Relaxed structures: Fm-3m CaS(100) on Amm2 BaTiO3(100)

1 cell of CaS(100) on 1 of BaTiO3(100), with [01-1] along [011]; the film is strained by +0.0% and −0.3% in the plane and +0.3% along its normal. The learned potential PET-MAD placed the film on the substrate, for up to three pairs of terminations. DFT then relaxed up to 6 Å on each side of the interface, with the rest of the substrate held and the rest of the film rigid, and the same atoms of each slab alone.

The interface (5 Ba, 7 Ca, 15 O, 7 S and 5 Ti atoms), relaxed in r2SCAN+rVV10:
39
Lattice="4.0134 0 0 0.0106 4.0134 0 0 0 50.4" pbc="T T F"
O 2.067 2.065 6.624
Ba 0.015 4.011 6.672
O 2.048 0.068 8.531
O 0.071 2.046 8.531
Ti 1.984 1.973 8.516
Ba 0.006 0.003 10.568
O 2.067 2.062 10.559
O 2.055 0.081 12.529
Ti 1.97 1.965 12.529
O 0.087 2.055 12.529
Ba 0.005 0.005 14.515
O 2.067 2.062 14.515
O 2.055 0.081 16.501
Ti 1.97 1.965 16.501
O 0.087 2.055 16.501
Ba 0.005 0.005 18.487
O 2.067 2.062 18.487
O 2.056 0.09 20.474
Ti 1.959 1.955 20.47
O 0.096 2.056 20.474
Ba 4.012 0 22.469
O 2.076 2.071 22.452
Ti 1.951 1.948 24.425
O 2.063 0.096 24.468
O 0.102 2.062 24.468
Ca 0.046 0.047 26.412
S 2.088 2.083 26.844
S 0.064 0.066 29.493
Ca 2.076 2.071 29.588
Ca 0.065 0.067 32.377
S 2.077 2.074 32.377
S 0.065 0.067 35.227
Ca 2.077 2.074 35.227
Ca 0.065 0.067 38.078
S 2.077 2.074 38.078
S 0.066 0.066 40.902
Ca 2.079 2.073 40.937
Ca 0.069 0.064 43.697
S 2.08 2.072 43.778

The strained slab of Fm-3m CaS(100) alone (7 Ca and 7 S atoms), relaxed in r2SCAN+rVV10:
14
Lattice="4.0134 0 0 0.0106 4.0134 0 0 0 30.24" pbc="T T F"
S 2.078 2.077 6.566
Ca 0.066 0.07 6.661
S 0.065 0.071 9.44
Ca 2.077 2.078 9.418
Ca 0.065 0.072 12.27
S 2.077 2.079 12.27
S 0.065 0.072 15.121
Ca 2.077 2.079 15.121
Ca 0.065 0.072 17.971
S 2.077 2.079 17.971
S 0.065 0.071 20.795
Ca 2.079 2.078 20.83
Ca 0.068 0.07 23.59
S 2.08 2.077 23.671

The interface (5 Ba, 7 Ca, 15 O, 7 S and 5 Ti atoms), relaxed in r2SCAN+rVV10:
39
Lattice="4.0134 0 0 0.0106 4.0134 0 0 0 51.2" pbc="T T F"
O 2.101 0.146 6.739
O 0.157 2.097 6.738
Ti 1.956 1.95 6.859
Ba 0.008 0.006 8.656
O 2.075 2.068 8.738
O 2.066 0.1 10.725
Ti 1.951 1.947 10.741
O 0.108 2.064 10.724
Ba 0.005 0.005 12.706
O 2.067 2.062 12.706
O 2.055 0.081 14.691
Ti 1.97 1.965 14.691
O 0.087 2.055 14.691
Ba 0.005 0.005 16.677
O 2.067 2.062 16.677
O 2.055 0.081 18.663
Ti 1.97 1.965 18.663
O 0.087 2.055 18.663
Ba 0.007 0.008 20.62
O 2.065 2.06 20.639
O 2.044 0.072 22.63
O 0.076 2.044 22.63
Ti 1.98 1.976 22.668
Ba 0.008 0.01 24.464
O 2.055 2.05 24.621
Ca 2.041 2.038 27.311
S 0.03 0.032 27.473
S 2.041 2.038 30.209
Ca 0.029 0.031 30.261
S 0.029 0.032 33.072
Ca 2.041 2.038 33.072
Ca 0.029 0.032 35.923
S 2.041 2.038 35.923
S 0.029 0.032 38.774
Ca 2.041 2.038 38.774
Ca 0.031 0.031 41.632
S 2.041 2.038 41.597
Ca 2.044 2.035 44.392
S 0.032 0.03 44.474
